Relaxed structures from a DFT study of the CsCl-type RuAl(110) / 7 atomic planes of Ta-terminated rock-salt TaN(111) / CsCl-type RuAl(110) junction

They can include metastable forms and reference structures, such as a clean host or a free molecule. Learned potentials proposed many of the starting structures, and made any amorphous part.

The stack (Al80N36Ru80Ta48), relaxed in r2SCAN under constraints:
244
Lattice="6.05 0 0 0 16.6345 0 0 0 43" pbc="T T F"
Al 1.512 0 6.5
Al 4.537 0 6.5
Ru 0 2.079 6.5
Ru 3.025 2.079 6.5
Al 1.512 4.159 6.5
Al 4.537 4.159 6.5
Ru 0 6.238 6.5
Ru 3.025 6.238 6.5
Al 1.512 8.317 6.5
Al 4.537 8.317 6.5
Ru 0 10.397 6.5
Ru 3.025 10.397 6.5
Al 1.512 12.476 6.5
Al 4.537 12.476 6.5
Ru 0 14.555 6.5
Ru 3.025 14.555 6.5
Ru 0 0 8.607
Ru 3.025 0 8.607
Al 1.512 2.079 8.607
Al 4.537 2.079 8.607
Ru 0 4.159 8.607
Ru 3.025 4.159 8.607
Al 1.512 6.238 8.607
Al 4.537 6.238 8.607
Ru 0 8.317 8.607
Ru 3.025 8.317 8.607
Al 1.512 10.397 8.607
Al 4.537 10.397 8.607
Ru 0 12.476 8.607
Ru 3.025 12.476 8.607
Al 1.512 14.555 8.607
Al 4.537 14.555 8.607
Al 1.475 0.007 10.707
Al 4.5 0.006 10.707
Ru 3.019 2.082 10.727
Ru 6.044 2.082 10.726
Al 1.542 4.155 10.692
Al 4.567 4.155 10.692
Ru 0.046 6.239 10.687
Ru 3.071 6.239 10.687
Al 1.549 8.322 10.692
Al 4.574 8.322 10.692
Ru 0.004 10.396 10.717
Ru 3.029 10.396 10.717
Al 1.481 12.476 10.695
Al 4.506 12.476 10.695
Ru 2.979 14.56 10.7
Ru 6.004 14.56 10.7
Ru 0.077 4.166 12.816
Ru 3.102 4.166 12.816
Al 1.624 6.238 12.772
Al 4.649 6.238 12.772
Ru 0.098 8.304 12.809
Ru 3.123 8.304 12.81
Al 1.518 10.396 12.843
Al 4.543 10.396 12.843
Ru 2.94 12.482 12.812
Ru 5.965 12.482 12.812
Al 1.405 14.558 12.806
Al 4.43 14.558 12.806
Ru 2.926 16.632 12.839
Ru 5.951 16.632 12.839
Al 1.489 2.071 12.861
Al 4.514 2.071 12.861
Al 1.694 4.174 14.808
Al 4.719 4.174 14.807
Al 1.738 8.289 14.798
Al 4.762 8.289 14.798
Al 1.32 12.518 14.809
Al 4.345 12.518 14.809
Al 1.287 16.559 14.85
Al 4.312 16.559 14.85
Ru 0.366 6.239 15.092
Ru 3.391 6.239 15.092
Ru 0.016 10.4 15.14
Ru 3.041 10.4 15.14
Ru 2.729 14.541 15.096
Ru 5.754 14.541 15.096
Ru 2.95 2.05 15.181
Ru 5.975 2.05 15.181
Ta 2.46 0.666 17.225
Ta 5.485 0.666 17.225
Ta 2.138 6.378 17.21
Ta 5.163 6.379 17.21
Ta 2.442 11.882 17.228
Ta 5.467 11.882 17.228
Ta 0.729 3.484 17.291
Ta 3.754 3.484 17.29
Ta 0.753 9.094 17.254
Ta 3.777 9.094 17.253
Ta 1.011 14.514 17.292
Ta 4.036 14.514 17.292
N 2.225 4.602 18.385
N 5.25 4.602 18.383
N 2.317 10.088 18.458
N 5.342 10.089 18.459
N 2.494 15.536 18.528
N 5.52 15.536 18.528
N 0.93 1.417 18.562
N 3.955 1.416 18.563
N 0.655 7.146 18.598
N 3.68 7.145 18.598
N 0.891 12.584 18.632
N 3.916 12.581 18.632
Ta 2.426 2.624 19.558
Ta 5.45 2.624 19.559
Ta 2.198 8.239 19.731
Ta 5.221 8.24 19.731
Ta 2.402 13.672 19.715
Ta 5.425 13.672 19.715
Ta 0.684 5.197 19.853
Ta 3.712 5.197 19.853
Ta 0.876 10.692 19.935
Ta 3.9 10.693 19.934
Ta 0.94 16.25 19.923
Ta 3.965 16.25 19.922
N 2.43 0.826 20.941
N 5.455 0.827 20.94
N 2.189 6.352 20.898
N 5.214 6.354 20.897
N 0.878 3.226 21.053
N 3.903 3.225 21.054
N 2.392 11.846 21.053
N 5.417 11.844 21.054
N 0.675 8.728 21.211
N 3.7 8.723 21.213
N 0.919 14.242 21.173
N 3.944 14.241 21.174
Ta 2.386 4.38 22.171
Ta 5.41 4.38 22.172
Ta 2.453 15.455 22.183
Ta 5.478 15.455 22.184
Ta 2.2 9.877 22.26
Ta 5.221 9.877 22.26
Ta 0.886 1.406 22.397
Ta 3.911 1.406 22.397
Ta 0.688 6.838 22.378
Ta 3.714 6.837 22.378
Ta 0.912 12.446 22.549
Ta 3.937 12.446 22.548
N 2.4 2.498 23.478
N 5.425 2.499 23.477
N 2.169 7.929 23.512
N 5.194 7.929 23.512
N 2.441 13.651 23.549
N 5.466 13.651 23.549
N 0.802 4.99 23.646
N 3.827 4.989 23.647
N 0.982 16.17 23.578
N 4.007 16.17 23.578
N 0.712 10.471 23.727
N 3.737 10.47 23.731
Ta 2.523 0.562 24.811
Ta 5.548 0.562 24.811
Ta 2.242 11.591 24.82
Ta 5.267 11.591 24.819
Ta 0.927 3.197 24.88
Ta 3.952 3.197 24.88
Ta 2.263 5.983 24.853
Ta 5.288 5.983 24.853
Ta 0.625 8.697 24.902
Ta 3.65 8.695 24.902
Ta 0.945 14.407 24.882
Ta 3.97 14.407 24.882
Ru 1.439 13.026 26.929
Ru 4.464 13.026 26.929
Ru 1.218 0.534 27.009
Ru 4.243 0.534 27.009
Ru 1.53 4.675 26.968
Ru 4.555 4.675 26.968
Ru 1.88 8.837 27.018
Ru 4.904 8.836 27.018
Al 2.834 2.557 27.299
Al 5.859 2.557 27.299
Al 0.226 6.785 27.309
Al 3.251 6.785 27.309
Al 0.182 10.902 27.302
Al 3.207 10.902 27.303
Al 2.801 15.151 27.258
Al 5.826 15.151 27.258
Al 3.003 13.005 29.247
Al 6.028 13.005 29.247
Al 2.919 0.518 29.301
Al 5.944 0.518 29.302
Ru 1.429 2.593 29.295
Ru 4.454 2.593 29.295
Al 0.007 4.678 29.266
Al 3.032 4.678 29.266
Ru 1.611 6.771 29.298
Ru 4.636 6.771 29.299
Al 0.113 8.838 29.337
Al 3.138 8.838 29.337
Ru 1.591 10.91 29.294
Ru 4.616 10.91 29.294
Ru 1.415 15.078 29.27
Ru 4.44 15.078 29.27
Ru 1.468 0.516 31.408
Ru 4.493 0.516 31.408
Al 2.995 2.6 31.413
Al 6.02 2.6 31.413
Ru 1.518 4.68 31.391
Ru 4.543 4.68 31.391
Al 0.037 6.754 31.417
Al 3.062 6.754 31.417
Ru 1.559 8.836 31.422
Ru 4.584 8.836 31.422
Al 0.03 10.921 31.417
Al 3.055 10.921 31.417
Ru 1.508 12.994 31.383
Ru 4.533 12.994 31.383
Al 2.989 15.071 31.401
Al 6.014 15.071 31.401
Al 0.001 0.52 33.502
Al 3.026 0.52 33.502
Ru 1.514 2.599 33.502
Ru 4.539 2.599 33.502
Al 0.001 4.679 33.502
Al 3.026 4.679 33.502
Ru 1.514 6.758 33.502
Ru 4.539 6.758 33.502
Al 0.001 8.837 33.502
Al 3.026 8.837 33.502
Ru 1.514 10.917 33.502
Ru 4.539 10.917 33.502
Al 0.001 12.996 33.502
Al 3.026 12.996 33.502
Ru 1.514 15.075 33.502
Ru 4.539 15.075 33.502
Ru 1.514 0.52 35.609
Ru 4.539 0.52 35.609
Al 0.001 2.599 35.609
Al 3.026 2.599 35.609
Ru 1.514 4.679 35.609
Ru 4.539 4.679 35.609
Al 0.001 6.758 35.609
Al 3.026 6.758 35.609
Ru 1.514 8.837 35.609
Ru 4.539 8.837 35.609
Al 0.001 10.917 35.609
Al 3.026 10.917 35.609
Ru 1.514 12.996 35.609
Ru 4.539 12.996 35.609
Al 0.001 15.075 35.609
Al 3.026 15.075 35.609

The stack (Al80N36Ru80Ta48), relaxed in r2SCAN under constraints:
244
Lattice="6.05 0 0 0 16.6345 0 0 0 43" pbc="T T F"
Al 1.512 0 6.5
Al 4.537 0 6.5
Ru 0 2.079 6.5
Ru 3.025 2.079 6.5
Al 1.512 4.159 6.5
Al 4.537 4.159 6.5
Ru 0 6.238 6.5
Ru 3.025 6.238 6.5
Al 1.512 8.317 6.5
Al 4.537 8.317 6.5
Ru 0 10.397 6.5
Ru 3.025 10.397 6.5
Al 1.512 12.476 6.5
Al 4.537 12.476 6.5
Ru 0 14.555 6.5
Ru 3.025 14.555 6.5
Ru 0 0 8.607
Ru 3.025 0 8.607
Al 1.512 2.079 8.607
Al 4.537 2.079 8.607
Ru 0 4.159 8.607
Ru 3.025 4.159 8.607
Al 1.512 6.238 8.607
Al 4.537 6.238 8.607
Ru 0 8.317 8.607
Ru 3.025 8.317 8.607
Al 1.512 10.397 8.607
Al 4.537 10.397 8.607
Ru 0 12.476 8.607
Ru 3.025 12.476 8.607
Al 1.512 14.555 8.607
Al 4.537 14.555 8.607
Ru 2.979 2.08 10.691
Ru 6.004 2.08 10.691
Al 1.475 4.161 10.695
Al 4.5 4.161 10.695
Ru 3.019 6.234 10.717
Ru 6.044 6.234 10.717
Al 1.544 8.315 10.688
Al 4.569 8.315 10.688
Ru 0.046 10.401 10.695
Ru 3.071 10.401 10.695
Al 1.55 12.483 10.706
Al 4.575 12.483 10.706
Ru 0.005 14.559 10.728
Ru 3.03 14.559 10.728
Al 1.482 16.632 10.697
Al 4.507 16.632 10.697
Ru 2.945 0.012 12.824
Ru 5.97 0.012 12.824
Al 1.402 2.079 12.784
Al 4.427 2.079 12.784
Ru 2.924 4.144 12.817
Ru 5.949 4.144 12.817
Al 1.5 6.233 12.84
Al 4.525 6.233 12.84
Ru 0.084 8.322 12.799
Ru 3.109 8.323 12.799
Al 1.622 10.399 12.795
Al 4.647 10.399 12.796
Ru 0.099 12.472 12.835
Ru 3.124 12.472 12.835
Al 1.533 14.549 12.864
Al 4.558 14.549 12.864
Al 1.328 0.02 14.821
Al 4.353 0.02 14.822
Al 1.281 4.124 14.811
Al 4.306 4.125 14.811
Al 1.706 8.352 14.79
Al 4.731 8.352 14.79
Al 1.741 12.398 14.846
Al 4.766 12.398 14.847
Ru 2.666 2.083 15.116
Ru 5.691 2.083 15.116
Ru 2.987 6.233 15.132
Ru 6.012 6.233 15.132
Ru 0.304 10.372 15.083
Ru 3.329 10.372 15.083
Ru 0.064 14.53 15.17
Ru 3.089 14.529 15.171
Ta 0.915 2.17 17.235
Ta 3.94 2.169 17.235
Ta 2.36 4.857 17.247
Ta 5.385 4.857 17.247
Ta 0.646 7.672 17.215
Ta 3.671 7.672 17.215
Ta 0.573 13.155 17.212
Ta 3.598 13.154 17.213
Ta 2.056 10.34 17.281
Ta 5.08 10.34 17.28
Ta 2.291 15.967 17.302
Ta 5.316 15.968 17.302
N 0.795 0.436 18.438
N 3.82 0.434 18.44
N 0.804 5.863 18.437
N 3.829 5.863 18.437
N 0.546 11.385 18.492
N 3.572 11.386 18.496
N 2.085 13.909 18.542
N 5.11 13.909 18.542
N 2.391 2.958 18.628
N 5.416 2.959 18.629
N 2.206 8.383 18.595
N 5.232 8.384 18.594
Ta 0.58 15.091 19.564
Ta 3.605 15.089 19.564
Ta 0.701 9.499 19.665
Ta 3.725 9.497 19.662
Ta 0.846 4.047 19.766
Ta 3.869 4.047 19.766
Ta 2.34 1.026 19.928
Ta 5.366 1.026 19.927
Ta 2.263 6.514 19.881
Ta 5.288 6.513 19.882
Ta 2.081 12.071 19.901
Ta 5.113 12.071 19.901
N 0.574 13.282 20.864
N 3.599 13.275 20.869
N 0.835 2.18 21.028
N 3.86 2.179 21.028
N 0.744 7.683 20.983
N 3.77 7.683 20.984
N 2.202 10.13 21.12
N 5.225 10.128 21.12
N 2.111 15.632 21.076
N 5.136 15.633 21.076
N 2.372 4.532 21.238
N 5.397 4.535 21.236
Ta 0.606 0.152 22.176
Ta 3.63 0.152 22.176
Ta 0.863 5.741 22.203
Ta 3.885 5.741 22.203
Ta 0.682 11.298 22.223
Ta 3.709 11.299 22.221
Ta 2.098 13.765 22.337
Ta 5.128 13.766 22.338
Ta 2.244 8.314 22.44
Ta 5.271 8.314 22.441
Ta 2.366 2.722 22.54
Ta 5.391 2.722 22.539
N 0.739 9.43 23.509
N 3.764 9.427 23.51
N 0.555 14.855 23.476
N 3.58 14.852 23.475
N 0.861 3.903 23.561
N 3.886 3.903 23.562
N 2.4 6.427 23.611
N 5.424 6.427 23.609
N 2.151 0.742 23.665
N 5.176 0.743 23.664
N 2.142 11.949 23.666
N 5.166 11.949 23.668
Ta 0.655 1.845 24.802
Ta 3.68 1.845 24.802
Ta 0.89 7.472 24.822
Ta 3.916 7.472 24.824
Ta 2.373 4.657 24.891
Ta 5.398 4.657 24.891
Ta 2.299 10.14 24.889
Ta 5.324 10.14 24.889
Ta 0.586 12.955 24.857
Ta 3.61 12.955 24.857
Ta 2.031 15.642 24.869
Ta 5.056 15.643 24.869
Ru 2.881 3.282 26.933
Ru 5.907 3.282 26.932
Ru 2.642 7.439 27.02
Ru 5.667 7.439 27.02
Ru 2.985 11.578 26.971
Ru 6.01 11.578 26.972
Ru 0.28 15.728 26.987
Ru 3.305 15.728 26.987
Al 1.618 1.157 27.282
Al 4.643 1.157 27.282
Al 1.205 5.413 27.257
Al 4.23 5.413 27.257
Al 1.24 9.459 27.314
Al 4.265 9.459 27.314
Al 1.665 13.687 27.292
Al 4.69 13.687 27.292
Al 1.413 3.262 29.239
Al 4.438 3.262 29.239
Ru 0.001 1.165 29.28
Ru 3.026 1.165 29.28
Ru 2.847 5.339 29.269
Ru 5.872 5.339 29.269
Al 1.324 7.412 29.308
Al 4.349 7.412 29.308
Ru 2.862 9.489 29.305
Ru 5.887 9.488 29.305
Al 1.446 11.578 29.264
Al 4.471 11.578 29.264
Ru 0.022 13.667 29.287
Ru 3.047 13.667 29.287
Al 1.544 15.732 29.319
Al 4.569 15.732 29.319
Al 1.463 1.18 31.407
Al 4.488 1.18 31.407
Ru 2.941 3.252 31.376
Ru 5.966 3.252 31.376
Al 1.396 5.329 31.398
Al 4.421 5.329 31.398
Ru 2.9 7.41 31.409
Ru 5.924 7.41 31.409
Al 1.402 9.497 31.416
Al 4.427 9.497 31.416
Ru 2.952 11.578 31.387
Ru 5.977 11.578 31.387
Al 1.471 13.651 31.409
Al 4.496 13.651 31.409
Ru 2.992 15.731 31.412
Ru 6.017 15.731 31.412
Ru 2.946 1.177 33.497
Ru 5.971 1.177 33.497
Al 1.433 3.256 33.497
Al 4.458 3.256 33.497
Ru 2.946 5.335 33.497
Ru 5.971 5.335 33.497
Al 1.433 7.415 33.497
Al 4.458 7.415 33.497
Ru 2.946 9.494 33.497
Ru 5.971 9.494 33.497
Al 1.433 11.573 33.497
Al 4.458 11.573 33.497
Ru 2.946 13.653 33.497
Ru 5.971 13.653 33.497
Al 1.433 15.732 33.497
Al 4.458 15.732 33.497
Al 1.433 1.177 35.604
Al 4.458 1.177 35.604
Ru 2.946 3.256 35.604
Ru 5.971 3.256 35.604
Al 1.433 5.335 35.604
Al 4.458 5.335 35.604
Ru 2.946 7.415 35.604
Ru 5.971 7.415 35.604
Al 1.433 9.494 35.604
Al 4.458 9.494 35.604
Ru 2.946 11.573 35.604
Ru 5.971 11.573 35.604
Al 1.433 13.653 35.604
Al 4.458 13.653 35.604
Ru 2.946 15.732 35.604
Ru 5.971 15.732 35.604

The stack (Al80N36Ru80Ta48), relaxed in r2SCAN under constraints:
244
Lattice="6.05 0 0 0 16.6345 0 0 0 43" pbc="T T F"
Al 1.512 0 6.5
Al 4.537 0 6.5
Ru 0 2.079 6.5
Ru 3.025 2.079 6.5
Al 1.512 4.159 6.5
Al 4.537 4.159 6.5
Ru 0 6.238 6.5
Ru 3.025 6.238 6.5
Al 1.512 8.317 6.5
Al 4.537 8.317 6.5
Ru 0 10.397 6.5
Ru 3.025 10.397 6.5
Al 1.512 12.476 6.5
Al 4.537 12.476 6.5
Ru 0 14.555 6.5
Ru 3.025 14.555 6.5
Ru 0 0 8.607
Ru 3.025 0 8.607
Al 1.512 2.079 8.607
Al 4.537 2.079 8.607
Ru 0 4.159 8.607
Ru 3.025 4.159 8.607
Al 1.512 6.238 8.607
Al 4.537 6.238 8.607
Ru 0 8.317 8.607
Ru 3.025 8.317 8.607
Al 1.512 10.397 8.607
Al 4.537 10.397 8.607
Ru 0 12.476 8.607
Ru 3.025 12.476 8.607
Al 1.512 14.555 8.607
Al 4.537 14.555 8.607
Al 1.473 0 10.689
Al 4.498 0 10.689
Ru 3.018 2.075 10.714
Ru 6.043 2.075 10.714
Al 1.545 4.157 10.684
Al 4.57 4.157 10.684
Ru 0.048 6.245 10.695
Ru 3.073 6.245 10.695
Al 1.551 8.326 10.707
Al 4.576 8.326 10.707
Ru 0.005 10.401 10.73
Ru 3.03 10.401 10.73
Al 1.483 12.47 10.704
Al 4.508 12.47 10.704
Ru 2.978 14.551 10.692
Ru 6.003 14.551 10.692
Al 1.498 2.073 12.833
Al 4.523 2.073 12.833
Ru 0.087 4.166 12.792
Ru 3.112 4.166 12.792
Al 1.627 6.245 12.795
Al 4.652 6.245 12.795
Ru 0.103 8.318 12.838
Ru 3.128 8.318 12.838
Ru 2.945 12.482 12.839
Ru 5.97 12.482 12.839
Al 1.399 14.548 12.784
Al 4.424 14.548 12.784
Ru 2.918 16.614 12.806
Ru 5.943 16.614 12.806
Al 1.533 10.391 12.872
Al 4.558 10.391 12.872
Al 1.713 4.2 14.78
Al 4.738 4.2 14.78
Al 1.329 12.491 14.839
Al 4.354 12.491 14.839
Al 1.27 16.597 14.793
Al 4.295 16.597 14.793
Al 1.752 8.241 14.852
Al 4.777 8.241 14.852
Ru 2.972 2.073 15.118
Ru 5.998 2.073 15.119
Ru 0.322 6.218 15.078
Ru 3.347 6.218 15.078
Ru 2.658 14.561 15.115
Ru 5.683 14.561 15.115
Ru 0.059 10.369 15.197
Ru 3.084 10.369 15.197
Ta 2.326 0.706 17.216
Ta 5.35 0.706 17.216
Ta 0.618 3.56 17.192
Ta 3.642 3.56 17.192
Ta 0.659 9.017 17.247
Ta 3.684 9.017 17.247
Ta 0.912 14.659 17.237
Ta 3.937 14.659 17.237
Ta 2.066 6.223 17.276
Ta 5.091 6.223 17.276
Ta 2.348 11.803 17.328
Ta 5.373 11.803 17.328
N 0.749 1.743 18.381
N 3.774 1.743 18.381
N 0.833 12.902 18.444
N 3.859 12.902 18.444
N 0.618 7.25 18.524
N 3.643 7.25 18.523
N 2.171 4.269 18.572
N 5.196 4.269 18.572
N 2.191 9.755 18.602
N 5.216 9.755 18.602
N 2.372 15.434 18.625
N 5.397 15.434 18.625
Ta 0.695 10.939 19.622
Ta 3.72 10.939 19.622
Ta 0.658 5.355 19.668
Ta 3.683 5.356 19.668
Ta 0.812 16.555 19.748
Ta 3.836 16.555 19.749
Ta 2.196 2.339 19.843
Ta 5.22 2.339 19.843
Ta 2.362 13.521 19.895
Ta 5.387 13.521 19.895
Ta 2.211 7.917 19.959
Ta 5.236 7.917 19.959
N 0.663 3.505 20.897
N 3.688 3.505 20.897
N 0.721 9.121 20.997
N 3.746 9.121 20.997
N 0.833 14.685 20.982
N 3.858 14.685 20.982
N 2.144 5.923 21.138
N 5.169 5.923 21.138
N 2.257 11.488 21.124
N 5.282 11.488 21.123
N 2.313 0.468 21.224
N 5.338 0.469 21.223
Ta 0.615 7.087 22.225
Ta 3.639 7.087 22.225
Ta 0.767 12.691 22.162
Ta 3.792 12.691 22.162
Ta 0.781 1.635 22.277
Ta 3.806 1.635 22.277
Ta 2.165 4.052 22.372
Ta 5.189 4.053 22.372
Ta 2.282 9.669 22.498
Ta 5.307 9.669 22.498
Ta 2.318 15.252 22.452
Ta 5.343 15.252 22.452
N 0.604 5.174 23.495
N 3.629 5.174 23.495
N 0.787 10.853 23.518
N 3.812 10.853 23.518
N 0.806 16.339 23.548
N 3.831 16.339 23.548
N 2.359 13.358 23.597
N 5.384 13.358 23.597
N 2.227 2.23 23.739
N 5.252 2.23 23.739
N 2.144 7.706 23.677
N 5.169 7.706 23.676
Ta 0.629 8.805 24.792
Ta 3.654 8.805 24.792
Ta 0.911 14.385 24.844
Ta 3.936 14.385 24.844
Ta 2.359 0.413 24.928
Ta 5.384 0.413 24.928
Ta 0.65 3.268 24.904
Ta 3.675 3.268 24.904
Ta 2.064 5.948 24.883
Ta 5.089 5.948 24.883
Ta 2.319 11.59 24.873
Ta 5.344 11.59 24.873
Ru 2.916 10.238 26.923
Ru 5.941 10.238 26.923
Ru 0.005 1.899 27.001
Ru 3.03 1.899 27.001
Ru 0.318 6.046 27.005
Ru 3.343 6.046 27.005
Ru 2.655 14.388 27.041
Ru 5.68 14.388 27.041
Al 1.707 4.01 27.327
Al 4.732 4.01 27.327
Al 1.647 8.116 27.28
Al 4.672 8.116 27.28
Al 1.225 12.365 27.268
Al 4.25 12.365 27.268
Al 1.264 16.407 27.339
Al 4.289 16.407 27.339
Al 1.443 10.215 29.248
Al 4.468 10.215 29.248
Al 1.478 1.899 29.287
Al 4.503 1.899 29.287
Ru 0.059 3.992 29.315
Ru 3.084 3.992 29.315
Al 1.577 6.059 29.335
Al 4.602 6.059 29.335
Ru 0.031 8.124 29.281
Ru 3.056 8.124 29.281
Ru 2.874 12.288 29.282
Ru 5.899 12.288 29.282
Al 1.35 14.362 29.325
Al 4.375 14.362 29.325
Ru 2.889 16.441 29.328
Ru 5.914 16.441 29.328
Ru 2.983 1.898 31.406
Ru 6.008 1.898 31.406
Al 1.504 3.973 31.431
Al 4.529 3.973 31.431
Ru 3.023 6.056 31.428
Ru 6.048 6.056 31.428
Al 1.493 8.137 31.416
Al 4.518 8.137 31.416
Ru 2.971 10.206 31.39
Ru 5.996 10.206 31.39
Al 1.425 12.281 31.414
Al 4.45 12.281 31.414
Ru 2.928 14.362 31.425
Ru 5.953 14.362 31.425
Al 1.431 16.45 31.436
Al 4.456 16.45 31.436
Al 1.464 1.893 33.514
Al 4.489 1.893 33.514
Ru 2.976 3.972 33.514
Ru 6.001 3.972 33.514
Al 1.464 6.052 33.514
Al 4.489 6.052 33.514
Ru 2.976 8.131 33.514
Ru 6.001 8.131 33.514
Al 1.464 10.21 33.514
Al 4.489 10.21 33.514
Ru 2.976 12.29 33.514
Ru 6.001 12.29 33.514
Al 1.464 14.369 33.514
Al 4.489 14.369 33.514
Ru 2.976 16.448 33.514
Ru 6.001 16.448 33.514
Ru 2.976 1.893 35.621
Ru 6.001 1.893 35.621
Al 1.464 3.972 35.621
Al 4.489 3.972 35.621
Ru 2.976 6.052 35.621
Ru 6.001 6.052 35.621
Al 1.464 8.131 35.621
Al 4.489 8.131 35.621
Ru 2.976 10.21 35.621
Ru 6.001 10.21 35.621
Al 1.464 12.29 35.621
Al 4.489 12.29 35.621
Ru 2.976 14.369 35.621
Ru 6.001 14.369 35.621
Al 1.464 16.448 35.621
Al 4.489 16.448 35.621
